Relaxed point defects in Ba3Ti2O7 (Fmm2)

Each is one defect in a periodic cell, named by the atoms that it adds and removes. Nearby atoms may have rearranged, and its site needn't be the most stable one. Unless it was free, the lattice is the bulk crystal's, which may come from another functional.

One O vacancy (Ba27O62Ti18, charge +2), relaxed in r2SCAN:
107
Lattice="-8.545 0 8.5707 -8.545 0 -8.5707 -8.545 -10.6186 0" pbc="T T T"
O -15.73 -8.67 -6.996
O -9.905 -1.95 -6.999
Ti -17.089 -8.335 -5.715
Ba -14.188 -6.704 -5.716
O -11.4 -6.668 -5.651
O -14.234 -3.951 -5.65
Ba -11.446 -3.915 -5.715
Ti -8.543 -2.284 -5.714
O -18.468 -8.663 -4.255
O -15.707 -8.661 -4.254
O -9.927 -1.958 -4.255
O -7.167 -1.955 -4.258
O -12.862 -8.616 -4.213
O -12.772 -2.002 -4.213
Ti -19.934 -8.611 -2.92
Ti -14.246 -8.606 -2.919
Ba -11.387 -6.72 -2.857
Ba -14.246 -3.899 -2.857
Ti -11.389 -2.013 -2.918
Ti -5.695 -2.008 -2.917
O -19.915 -10.617 -2.806
Ba -17.089 -6.692 -2.786
O -14.275 -6.683 -2.824
O -8.542 -6.671 -2.788
O -17.091 -3.948 -2.787
O -11.358 -3.936 -2.825
Ba -8.543 -3.928 -2.785
Ba -8.544 -0.001 -2.777
O -5.718 -0.001 -2.806
O -21.378 -8.61 -1.369
O -18.488 -8.613 -1.36
O -15.689 -8.613 -1.36
O -12.799 -8.61 -1.367
O -12.833 -2.009 -1.367
O -9.945 -2.006 -1.36
O -7.145 -2.007 -1.36
O -4.258 -2.009 -1.371
O -9.995 -8.621 -1.346
O -15.638 -1.998 -1.347
Ti -22.771 -8.612 -0.071
Ti -17.089 -8.602 -0.058
Ti -11.407 -8.611 -0.069
Ti -14.228 -2.007 -0.068
Ti -8.544 -2.019 -0.057
Ti -2.86 -2.006 -0.07
Ba -19.931 -10.617 -0.006
Ba -19.933 -6.713 0.003
Ba -14.246 -6.712 0.006
Ba -8.544 -6.718 -0.033
Ba -17.09 -3.898 -0.034
Ba -11.388 -3.907 0.006
Ba -5.702 -3.907 0.003
Ba -5.702 -0.001 -0.005
O -17.089 -6.662 0.053
O -11.374 -6.683 0.085
O -5.712 -6.684 0.084
O -8.545 -3.958 0.054
O -19.922 -3.934 0.083
O -14.259 -3.935 0.084
O -14.238 0.001 0.071
O -8.544 0 0.052
O -2.851 -0.001 0.071
O -21.334 -8.615 1.496
O -18.536 -8.616 1.496
O -15.643 -8.618 1.495
O -12.843 -8.617 1.495
O -12.79 -2.001 1.495
O -9.991 -2.001 1.495
O -7.098 -2.003 1.496
O -4.3 -2.003 1.495
O -9.901 -8.671 1.574
O -15.731 -1.95 1.571
Ti -19.929 -8.604 2.787
Ti -14.249 -8.609 2.787
Ti -11.384 -2.01 2.787
Ti -5.704 -2.016 2.788
Ba -14.184 0.001 2.849
Ba -2.905 -0.003 2.849
Ba -17.089 -6.76 2.865
O -14.235 -6.67 2.921
Ba -11.448 -6.703 2.856
O -8.545 -6.537 2.894
O -17.088 -4.083 2.894
Ba -14.183 -3.915 2.858
O -11.398 -3.949 2.922
Ba -8.544 -3.862 2.865
O -11.402 0 2.921
Ba -8.544 0.001 2.854
O -5.687 0 2.921
O -18.495 -8.619 4.361
O -15.683 -8.62 4.362
O -12.771 -8.618 4.356
O -12.862 -2 4.357
O -9.95 -1.999 4.361
O -7.139 -2 4.361
Ba -19.937 -10.617 5.708
Ti -17.088 -8.611 5.652
Ba -14.244 -6.72 5.712
O -11.356 -6.684 5.745
O -14.278 -3.935 5.744
Ba -11.389 -3.899 5.712
Ti -8.545 -2.007 5.653
Ba -5.696 -0.001 5.708
O -8.544 -0.001 5.791
O -15.638 -8.621 7.224
O -9.997 -1.998 7.223
Ba -8.544 -0.001 8.546

One Ba vacancy (Ba26O63Ti18, charge -2), relaxed in r2SCAN:
107
Lattice="-8.545 0 8.5707 -8.545 0 -8.5707 -8.545 -10.6186 0" pbc="T T T"
O -15.654 -8.629 -7.073
O -9.946 -2.016 -7.07
Ti -17.09 -8.532 -5.867
Ti -8.545 -2.002 -5.777
Ba -14.246 -10.609 -5.725
Ba -14.269 -6.711 -5.736
O -14.245 -3.975 -5.663
Ba -11.388 -3.899 -5.708
O -8.546 -0.016 -5.664
O -11.398 -6.646 -5.647
O -18.566 -8.618 -4.209
O -15.619 -8.619 -4.209
O -12.827 -8.601 -4.212
O -12.793 -2.021 -4.21
O -9.989 -2.012 -4.207
O -7.101 -2.012 -4.21
Ba -17.091 -10.601 -2.887
Ba -11.384 -10.613 -2.852
Ti -19.956 -8.592 -2.919
Ti -14.225 -8.589 -2.917
O -8.546 -6.655 -2.939
Ti -11.387 -2.011 -2.912
Ti -5.701 -2.006 -2.914
Ba -17.089 -6.73 -2.839
Ba -11.367 -6.702 -2.828
O -14.232 -6.648 -2.799
O -17.093 -3.988 -2.797
O -11.382 -3.969 -2.786
Ba -14.244 -3.905 -2.847
Ba -8.544 -3.937 -2.807
O -11.406 -0.01 -2.801
O -5.686 -0.01 -2.803
O -21.394 -8.623 -1.362
O -18.496 -8.614 -1.362
O -15.685 -8.614 -1.36
O -12.792 -8.626 -1.365
O -10.004 -8.621 -1.406
O -15.638 -2.026 -1.36
O -12.829 -2.023 -1.354
O -9.954 -1.976 -1.367
O -7.137 -1.974 -1.369
O -4.26 -2.021 -1.355
Ti -17.09 -8.614 -0.063
Ti -22.865 -8.52 -0.074
Ti -11.314 -8.528 -0.072
Ti -14.236 -2.004 -0.062
Ti -8.544 -2.003 -0.07
Ti -2.853 -2.008 -0.064
Ba -19.965 -10.601 -0.003
Ba -14.214 -10.604 -0.002
Ba -8.544 -10.573 -0.02
Ba -19.927 -6.726 0.004
Ba -14.245 -6.727 0.007
Ba -17.091 -3.897 0.002
Ba -11.342 -3.945 0.006
Ba -5.752 -3.939 0.002
O -17.09 -10.579 0.074
O -17.088 -6.654 0.06
O -11.505 -6.672 0.052
O -5.587 -6.667 0.05
O -19.948 -3.977 0.069
O -14.237 -3.978 0.068
O -8.545 -3.856 0.064
O -14.25 -0.035 0.057
O -2.842 -0.032 0.058
O -21.332 -8.617 1.521
O -18.539 -8.61 1.503
O -15.642 -8.611 1.504
O -12.852 -8.622 1.524
O -9.984 -8.632 1.499
O -15.689 -2.016 1.502
O -12.791 -2.015 1.5
O -9.998 -1.985 1.503
O -7.092 -1.984 1.504
O -4.299 -2.017 1.501
Ba -11.39 -10.614 2.848
Ti -19.938 -8.588 2.809
Ti -14.239 -8.592 2.81
Ba -17.093 -6.72 2.849
Ba -11.374 -6.71 2.828
Ba -8.542 -3.946 2.805
Ti -11.389 -2.008 2.792
Ti -5.702 -2.012 2.793
Ba -17.09 -10.604 2.877
O -14.244 -6.647 2.927
O -17.089 -3.969 2.928
O -11.385 -3.974 2.91
Ba -14.239 -3.9 2.86
O -11.401 -0.014 2.93
O -5.691 -0.015 2.932
O -8.549 -6.685 3.014
O -9.948 -2.029 4.345
O -7.141 -2.03 4.345
O -18.5 -8.626 4.352
O -15.687 -8.627 4.355
O -12.81 -8.602 4.36
O -12.843 -2.017 4.36
Ti -8.545 -2.008 5.642
Ba -14.251 -10.612 5.719
Ti -17.09 -8.513 5.699
Ba -14.268 -6.702 5.739
Ba -11.394 -3.9 5.723
O -11.405 -6.649 5.771
O -14.255 -3.968 5.783
O -8.546 -0.056 5.773
O -15.635 -8.618 7.163
O -9.996 -2.025 7.212

One Ti vacancy (Ba27O63Ti17, charge -4), relaxed in r2SCAN:
107
Lattice="-8.545 0 8.5707 -8.545 0 -8.5707 -8.545 -10.6186 0" pbc="T T T"
Ba -17.089 -10.548 -8.45
O -15.502 -8.625 -7.256
O -9.964 -2.099 -7.1
Ti -8.544 -2.073 -5.782
Ba -19.813 -10.551 -5.71
Ba -14.363 -10.548 -5.711
Ba -14.452 -6.768 -5.697
O -11.391 -6.653 -5.654
O -14.228 -3.936 -5.653
Ba -11.405 -3.933 -5.706
O -8.545 -0.287 -5.653
O -12.792 -8.606 -4.22
O -10.009 -2.087 -4.207
O -7.079 -2.085 -4.208
O -12.795 -2.015 -4.217
O -18.659 -8.63 -4.082
O -15.519 -8.63 -4.082
Ba -17.089 -10.554 -2.973
Ba -17.09 -6.771 -3.049
Ti -19.991 -8.568 -2.872
Ti -14.188 -8.565 -2.871
Ba -14.25 -3.904 -2.852
Ti -11.398 -2.012 -2.916
Ti -5.688 -2.009 -2.919
Ba -22.786 -10.607 -2.841
Ba -11.392 -10.606 -2.843
Ba -11.384 -6.711 -2.838
O -14.205 -6.613 -2.78
O -8.543 -6.647 -2.789
O -11.406 -3.996 -2.776
O -17.089 -3.945 -2.78
Ba -8.542 -3.928 -2.84
O -11.413 -0.06 -2.787
O -5.676 -0.062 -2.788
O -21.345 -8.631 -1.372
O -12.834 -8.632 -1.373
O -9.993 -8.605 -1.404
O -12.838 -2.043 -1.356
O -9.944 -2.001 -1.37
O -7.143 -2.002 -1.369
O -4.249 -2.044 -1.358
O -18.494 -8.609 -1.33
O -15.682 -8.609 -1.331
O -15.65 -2.017 -1.346
Ti -17.088 -8.586 -0.071
Ti -8.543 -1.987 -0.092
Ti -2.831 -2.01 -0.052
Ba -19.952 -10.604 -0.003
Ba -14.226 -10.607 -0.004
Ti -22.834 -8.56 -0.022
Ti -11.345 -8.561 -0.021
Ba -19.946 -6.717 0.013
Ba -14.234 -6.717 0.014
O -11.434 -6.61 0
O -5.655 -6.609 -0.001
O -19.957 -4.004 0.047
O -14.221 -4.005 0.049
Ba -17.089 -3.937 -0.007
Ba -11.388 -3.904 0.016
Ba -5.697 -3.902 0.016
Ti -14.256 -2.011 -0.049
O -14.222 -0.062 0.034
O -2.867 -0.063 0.033
O -17.09 -6.658 0.071
O -8.543 -3.93 0.053
O -8.544 -0.004 0.055
Ba -8.546 -6.764 0.232
O -10.13 -8.628 1.316
O -21.312 -8.605 1.49
O -18.535 -8.625 1.512
O -15.642 -8.626 1.512
O -12.865 -8.606 1.489
O -15.669 -2.099 1.471
O -12.816 -2.003 1.507
O -10.024 -1.958 1.485
O -7.064 -1.959 1.486
O -4.272 -2.002 1.507
Ti -19.971 -8.581 2.813
Ti -14.206 -8.583 2.812
Ti -11.428 -1.987 2.796
Ti -5.659 -1.987 2.796
Ba -17.089 -10.592 2.862
Ba -17.088 -6.75 2.87
Ba -11.177 -6.768 2.874
O -14.241 -6.653 2.917
O -8.542 -6.198 2.89
O -17.091 -4.108 2.943
Ba -14.23 -3.935 2.866
O -11.406 -3.938 2.919
Ba -8.544 -3.758 2.867
O -11.419 -0.004 2.929
O -5.669 -0.002 2.929
O -12.84 -8.607 4.35
O -18.48 -8.62 4.359
O -15.698 -8.62 4.359
O -12.837 -2.015 4.352
O -9.955 -1.964 4.387
O -7.133 -1.963 4.386
Ti -17.088 -8.579 5.696
Ba -14.248 -6.711 5.73
Ba -11.382 -3.906 5.717
Ti -8.544 -1.988 5.684
O -11.429 -6.613 5.792
O -14.227 -3.996 5.795
O -8.544 -0.004 5.821
O -15.64 -8.604 7.166
O -9.982 -2.017 7.223

One Ti vacancy (Ba27O63Ti17, charge -3, atomic moments summing to 0.8 μB), relaxed in r2SCAN:
107
Lattice="-8.545 0 8.5707 -8.545 0 -8.5707 -8.545 -10.6186 0" pbc="T T T"
Ba -17.089 -10.545 -8.441
O -15.51 -8.568 -7.245
O -9.965 -2.093 -7.102
Ti -8.543 -2.062 -5.78
Ba -19.808 -10.547 -5.709
Ba -14.369 -10.545 -5.709
Ba -14.312 -6.776 -5.694
O -11.398 -6.66 -5.657
O -14.254 -3.954 -5.653
Ba -11.396 -3.928 -5.706
O -8.544 -0.273 -5.651
O -12.792 -8.612 -4.222
O -10.005 -2.08 -4.209
O -7.082 -2.079 -4.211
O -12.801 -2.017 -4.221
O -18.647 -8.574 -4.091
O -15.53 -8.574 -4.09
Ba -17.089 -10.55 -2.976
Ti -19.987 -8.569 -2.872
Ti -14.191 -8.566 -2.87
Ba -17.089 -6.78 -2.905
Ti -11.395 -2.011 -2.918
Ti -5.691 -2.008 -2.921
Ba -22.781 -10.609 -2.837
Ba -11.396 -10.608 -2.839
Ba -11.383 -6.712 -2.839
O -8.543 -6.656 -2.784
O -14.197 -6.611 -2.77
O -17.09 -3.961 -2.805
O -11.407 -3.984 -2.778
Ba -14.245 -3.903 -2.846
Ba -8.543 -3.921 -2.846
O -5.69 -0.05 -2.801
O -11.399 -0.049 -2.8
O -21.345 -8.634 -1.373
O -12.834 -8.634 -1.373
O -9.992 -8.611 -1.406
O -15.653 -2.017 -1.353
O -12.84 -2.026 -1.359
O -9.945 -2.005 -1.363
O -7.144 -2.004 -1.363
O -4.247 -2.026 -1.36
O -18.493 -8.619 -1.328
O -15.684 -8.618 -1.328
Ti -17.089 -8.603 -0.053
Ti -8.543 -1.99 -0.087
Ti -2.825 -2.009 -0.051
Ba -19.956 -10.61 -0.007
Ba -14.223 -10.611 -0.007
Ti -22.832 -8.561 -0.019
Ti -11.347 -8.563 -0.018
Ba -19.943 -6.72 0.014
Ba -14.235 -6.719 0.016
O -11.445 -6.607 -0.009
O -5.643 -6.606 -0.01
O -19.958 -3.992 0.045
O -14.221 -3.993 0.046
Ba -17.089 -3.933 -0.001
Ba -11.395 -3.898 0.011
Ba -5.693 -3.896 0.01
Ti -14.262 -2.01 -0.048
O -14.234 -0.051 0.046
O -2.855 -0.051 0.045
Ba -8.545 -6.77 0.095
O -17.089 -6.664 0.06
O -8.544 -3.948 0.077
O -8.544 -0.01 0.06
O -10.124 -8.569 1.326
O -21.307 -8.616 1.49
O -18.528 -8.629 1.51
O -15.649 -8.629 1.511
O -12.87 -8.617 1.49
O -15.666 -2.094 1.47
O -12.805 -2.005 1.507
O -10.003 -1.975 1.503
O -7.085 -1.975 1.502
O -4.283 -2.004 1.507
Ti -19.953 -8.599 2.814
Ti -14.223 -8.601 2.815
Ti -11.43 -1.992 2.803
Ti -5.658 -1.992 2.803
Ba -17.089 -10.599 2.863
Ba -11.322 -6.778 2.877
Ba -17.089 -6.747 2.87
O -14.235 -6.66 2.915
O -8.544 -6.235 2.888
O -17.089 -4.102 2.939
O -11.38 -3.955 2.918
Ba -14.234 -3.929 2.866
Ba -8.544 -3.769 2.864
O -11.409 -0.009 2.927
O -5.679 -0.007 2.928
O -12.841 -8.614 4.349
O -12.831 -2.016 4.349
O -18.48 -8.624 4.353
O -15.697 -8.624 4.353
O -9.945 -1.979 4.374
O -7.143 -1.979 4.373
Ti -17.087 -8.595 5.684
Ba -14.247 -6.711 5.731
Ba -11.389 -3.904 5.724
Ti -8.544 -1.993 5.687
O -11.436 -6.611 5.8
O -14.227 -3.984 5.791
O -8.544 -0.008 5.809
O -15.641 -8.611 7.165
O -9.979 -2.016 7.216

One interstitial O atom (Ba27O64Ti18, charge -2), relaxed in r2SCAN:
109
Lattice="-8.545 0 8.5707 -8.545 0 -8.5707 -8.545 -10.6186 0" pbc="T T T"
O -15.711 -8.71 -7.048
O -9.921 -1.937 -7.048
Ti -17.107 -8.64 -5.755
Ti -8.531 -2 -5.756
Ba -14.251 -6.742 -5.682
Ba -11.383 -3.9 -5.681
Ba -11.399 -0.018 -5.714
O -8.543 -0.018 -5.657
O -11.389 -6.669 -5.639
O -14.247 -3.974 -5.637
O -18.494 -8.731 -4.258
O -7.135 -1.915 -4.255
O -15.637 -8.618 -4.208
O -12.834 -8.622 -4.209
O -12.801 -2.023 -4.209
O -9.995 -2.028 -4.21
Ti -19.93 -8.592 -2.93
Ti -14.23 -8.634 -2.909
Ba -17.061 -6.739 -2.857
Ba -8.573 -3.906 -2.86
Ti -11.404 -2.009 -2.906
Ti -5.709 -2.05 -2.933
Ba -14.241 0 -2.855
O -14.242 -10.592 -2.787
O -14.231 -6.66 -2.784
Ba -11.396 -6.73 -2.842
O -8.561 -6.671 -2.796
O -17.074 -3.972 -2.797
O -11.402 -3.985 -2.783
Ba -14.237 -3.914 -2.838
O -11.39 -0.056 -2.789
Ba -8.545 -0.013 -2.85
O -21.378 -8.595 -1.369
O -18.484 -8.637 -1.357
O -12.8 -8.624 -1.359
O -9.998 -8.627 -1.357
O -15.636 -2.018 -1.358
O -12.833 -2.021 -1.359
O -7.151 -2.009 -1.355
O -4.252 -2.048 -1.366
O -15.685 -8.626 -1.349
O -9.947 -2.02 -1.347
Ti -17.093 -8.615 -0.059
Ti -11.391 -8.631 -0.058
Ti -14.246 -2.011 -0.054
Ti -8.54 -2.039 -0.054
Ba -19.94 -10.616 -0.002
Ti -22.803 -8.599 -0.046
Ba -19.954 -6.668 -0.012
Ba -14.235 -6.73 0.003
Ba -8.559 -6.741 0.016
Ba -5.675 -3.981 -0.016
Ba -17.073 -3.903 0.017
Ba -11.402 -3.916 0.001
Ti -2.831 -2.044 -0.048
Ba -17.089 -0.012 -0.001
Ba -5.695 -0.03 -0.002
O -11.4 -10.603 0.062
O -17.068 -6.671 0.063
O -11.402 -6.664 0.054
O -14.23 -3.981 0.053
O -8.565 -3.975 0.066
O -14.233 -0.043 0.062
O -8.545 -0.011 0.066
O -5.87 -6.788 0.238
O -19.765 -3.856 0.239
O -21.329 -8.639 1.505
O -18.51 -8.648 1.526
O -15.637 -8.629 1.495
O -12.843 -8.63 1.495
O -9.958 -8.622 1.489
O -15.673 -2.024 1.487
O -12.789 -2.016 1.496
O -9.998 -2.016 1.497
O -7.126 -1.996 1.527
O -4.308 -2.005 1.509
Ti -19.927 -8.61 2.792
Ti -14.241 -8.62 2.798
Ba -11.391 -6.737 2.848
Ba -14.248 -3.91 2.847
Ti -11.396 -2.031 2.802
Ti -5.708 -2.039 2.794
Ba -17.087 -6.728 2.863
O -14.239 -6.673 2.895
O -8.547 -6.673 2.913
O -17.086 -3.974 2.914
O -11.393 -3.973 2.897
Ba -8.546 -3.918 2.864
Ba -14.236 -0.007 2.857
O -11.392 -0.013 2.924
Ba -8.545 -0.013 2.859
O -5.698 -0.007 2.925
O -15.712 -8.647 4.332
O -12.791 -8.644 4.343
O -12.841 -2.002 4.342
O -9.923 -1.997 4.334
O -18.5 -8.626 4.365
O -7.135 -2.016 4.367
O -11.19 -6.772 5.572
O -14.443 -3.873 5.576
Ti -17.078 -8.616 5.65
Ba -14.225 -6.668 5.735
Ba -11.416 -3.978 5.738
Ti -8.558 -2.033 5.654
Ba -11.393 -0.025 5.713
O -8.545 -0.009 5.778
O -15.656 -8.646 7.204
O -12.817 -5.327 7.16
O -9.975 -1.999 7.204

One interstitial O atom (Ba27O64Ti18, charge -1, atomic moments summing to 0.9 μB), loosely relaxed in r2SCAN:
109
Lattice="-8.545 0 8.5707 -8.545 0 -8.5707 -8.545 -10.6186 0" pbc="T T T"
O -9.924 -1.949 -7.05
O -15.715 -8.683 -7.046
Ti -17.096 -8.627 -5.769
Ti -8.531 -2.006 -5.765
Ba -14.25 -6.738 -5.682
O -14.233 -3.975 -5.651
Ba -11.379 -3.904 -5.687
Ba -11.396 -0.016 -5.716
O -17.11 -10.613 -5.63
O -11.383 -6.677 -5.631
O -18.547 -8.646 -4.204
O -15.648 -8.617 -4.202
O -12.841 -8.626 -4.204
O -12.791 -2.016 -4.205
O -10.002 -2.016 -4.198
O -7.127 -1.933 -4.249
Ti -19.958 -8.646 -2.913
Ti -14.243 -8.624 -2.909
Ba -8.565 -3.91 -2.861
Ti -11.403 -2.039 -2.906
Ti -5.711 -2.038 -2.943
Ba -8.548 -0.007 -2.852
O -14.244 -10.603 -2.786
Ba -17.087 -6.734 -2.844
O -14.239 -6.663 -2.781
Ba -11.399 -6.734 -2.839
O -8.568 -6.681 -2.803
O -17.075 -3.962 -2.804
O -11.406 -3.972 -2.782
Ba -14.248 -3.915 -2.842
O -11.401 0 -2.779
O -21.387 -8.593 -1.354
O -15.686 -8.628 -1.35
O -12.8 -8.623 -1.353
O -9.999 -8.63 -1.352
O -4.243 -2.057 -1.366
O -15.634 -2.012 -1.361
O -12.832 -2.013 -1.359
O -9.947 -2.017 -1.355
O -7.144 -2.007 -1.358
O -18.487 -8.637 -1.333
Ti -22.797 -8.588 -0.059
Ti -17.081 -8.628 -0.058
Ti -11.397 -8.628 -0.056
Ba -5.636 -3.987 -0.066
Ti -14.24 -2.006 -0.061
Ti -8.531 -2.04 -0.068
Ti -2.827 -2.043 -0.056
Ba -14.237 -6.728 0.009
Ba -8.563 -6.735 0.012
Ba -17.077 -3.903 0.01
Ba -11.398 -3.918 0.013
Ba -17.091 -0.009 0.002
Ba -11.392 -0.004 0.005
Ba -5.689 -0.03 -0.01
O -11.399 -10.609 0.065
Ba -19.895 -6.72 0.055
O -17.071 -6.678 0.076
O -11.402 -6.666 0.063
O -14.236 -3.968 0.059
O -8.541 -3.976 0.053
O -14.237 -0.029 0.065
O -8.536 -0.017 0.067
O -5.843 -6.747 0.211
O -19.815 -3.879 0.226
O -18.512 -8.657 1.541
O -21.33 -8.635 1.514
O -15.636 -8.639 1.493
O -12.842 -8.633 1.501
O -9.961 -8.619 1.505
O -15.682 -2.009 1.497
O -12.79 -2.011 1.492
O -9.992 -2.016 1.49
O -7.1 -2.025 1.499
O -4.301 -2.007 1.502
Ti -19.934 -8.619 2.807
Ti -14.246 -8.636 2.784
Ti -11.391 -2.016 2.782
Ti -5.696 -2.046 2.777
Ba -17.091 -6.735 2.864
O -14.253 -6.682 2.899
Ba -11.403 -6.734 2.868
O -8.552 -6.67 2.923
O -17.088 -3.961 2.919
O -11.385 -3.964 2.895
Ba -14.242 -3.91 2.85
Ba -8.535 -3.92 2.85
Ba -14.241 -0.003 2.856
O -11.399 -0.02 2.925
Ba -8.541 -0.021 2.851
O -5.697 -0.013 2.918
O -15.727 -8.659 4.332
O -12.846 -2.006 4.339
O -9.911 -1.983 4.327
O -18.512 -8.643 4.374
O -12.807 -8.639 4.362
O -7.129 -2.016 4.358
O -14.427 -3.889 5.639
Ti -8.536 -2.018 5.642
Ti -17.1 -8.627 5.65
Ba -14.292 -6.718 5.673
O -11.283 -6.691 5.682
Ba -11.348 -3.903 5.667
Ba -11.401 -0.023 5.719
Ba -5.705 -0.011 5.713
O -8.543 -0.014 5.786
O -12.68 -5.451 7.018
O -15.653 -8.638 7.21
O -9.976 -2.005 7.21

One interstitial Ba atom (Ba28O63Ti18, charge +2), loosely relaxed in r2SCAN:
109
Lattice="-8.545 0 8.5707 -8.545 0 -8.5707 -8.545 -10.6186 0" pbc="T T T"
Ba -8.543 -0.014 -8.539
O -15.698 -8.615 -7.065
O -9.938 -2.036 -7.067
Ti -17.095 -8.602 -5.787
Ti -8.539 -2.039 -5.786
Ba -14.241 -6.726 -5.69
Ba -11.389 -3.923 -5.691
Ba -11.357 -0.027 -5.723
O -8.545 -0.018 -5.655
Ba -5.733 -0.005 -5.725
O -11.353 -6.715 -5.583
O -14.276 -3.933 -5.584
O -12.835 -8.671 -4.198
O -18.535 -8.622 -4.219
O -15.629 -8.647 -4.202
O -12.798 -1.981 -4.198
O -10.007 -2.003 -4.201
O -7.101 -2.027 -4.22
Ti -19.935 -8.59 -2.942
Ti -14.243 -8.616 -2.908
Ba -17.081 -6.727 -2.856
Ba -8.553 -3.92 -2.858
Ti -5.701 -2.058 -2.941
Ti -11.392 -2.035 -2.906
Ba -8.547 -0.017 -2.896
Ba -22.759 -10.588 -2.823
O -19.967 -10.535 -2.773
O -14.223 -6.713 -2.789
Ba -11.406 -6.725 -2.838
O -8.619 -6.72 -2.833
O -17.016 -3.929 -2.827
Ba -14.226 -3.928 -2.838
O -11.41 -3.938 -2.789
O -5.67 -0.11 -2.773
Ba -2.876 -0.066 -2.825
O -15.636 -8.675 -1.382
O -12.788 -8.668 -1.357
O -9.992 -8.67 -1.352
O -15.642 -1.982 -1.35
O -12.846 -1.983 -1.358
O -9.999 -1.975 -1.383
O -18.44 -8.612 -1.337
O -21.376 -8.355 -1.348
O -4.26 -2.282 -1.35
O -7.195 -2.036 -1.338
Ti -16.988 -8.685 -0.09
Ti -22.792 -8.565 -0.073
Ti -11.405 -8.617 -0.058
Ti -2.842 -2.081 -0.071
Ti -14.23 -2.031 -0.059
Ti -8.65 -1.965 -0.091
Ba -19.969 -10.571 -0.027
O -22.756 -10.525 0.028
Ba -14.227 -6.722 -0.001
O -11.403 -6.711 0.036
Ba -8.563 -6.724 -0.001
Ba -17.072 -3.925 0.005
O -14.231 -3.938 0.037
Ba -11.407 -3.925 -0.001
Ba -5.669 -0.079 -0.025
O -2.878 -0.123 0.027
O -8.546 -0.015 0.033
O -16.991 -6.726 0.099
O -8.642 -3.923 0.096
O -5.807 -6.574 0.177
O -19.832 -4.077 0.169
Ba -6.041 -3.723 0.34
Ba -19.584 -6.929 0.351
O -15.595 -8.709 1.432
O -10.039 -1.941 1.433
O -12.808 -8.672 1.461
O -21.316 -8.607 1.535
O -9.958 -8.64 1.488
O -15.676 -2.01 1.486
O -12.827 -1.978 1.462
O -4.318 -2.043 1.535
O -18.483 -8.723 1.616
O -7.151 -1.928 1.617
Ti -14.215 -8.69 2.706
Ti -11.423 -1.964 2.707
O -14.27 -6.726 2.819
Ba -11.391 -6.723 2.849
Ba -14.248 -3.926 2.849
O -11.367 -3.925 2.821
O -14.19 -10.612 2.941
Ti -19.973 -8.679 2.898
Ba -17.087 -6.777 2.87
O -8.553 -6.672 2.919
O -17.082 -3.976 2.92
Ba -8.549 -3.874 2.871
Ti -5.662 -1.972 2.9
O -11.444 -0.037 2.939
Ba -8.545 -0.016 2.862
O -15.797 -8.723 4.292
O -12.792 -8.593 4.34
O -12.844 -2.055 4.337
O -9.835 -1.93 4.294
O -18.57 -8.707 4.417
O -7.063 -1.946 4.418
Ba -14.563 -6.912 5.389
Ba -11.077 -3.733 5.393
Ti -17.197 -8.685 5.68
O -11.275 -6.576 5.663
O -14.357 -4.069 5.665
Ti -8.438 -1.97 5.68
O -8.544 -0.015 5.84
O -15.638 -8.587 7.211
Ba -12.82 -5.332 7.194
O -9.994 -2.062 7.213
